Relaxed structures: Sr2PH

In Sr2PH, every Sr atom was replaced by Ca or Pb. Each began in the structure of Sr2PH, and the atoms and the lattice relaxed within its symmetry.

Ca2PH (P3m1), held on the lattice of Sr2PH, relaxed in PBEsol (GPAW):
{"group": "P3m1", "cell": {"a": 4.402, "c": 6.842}, "sites": [["Ca", "1a", 0, 0, 0.6507], ["Ca", "1c", "2/3", "1/3", 0.2375], ["H", "1a", 0, 0, 0.0042], ["P", "1b", "1/3", "2/3", 0.4562]]}
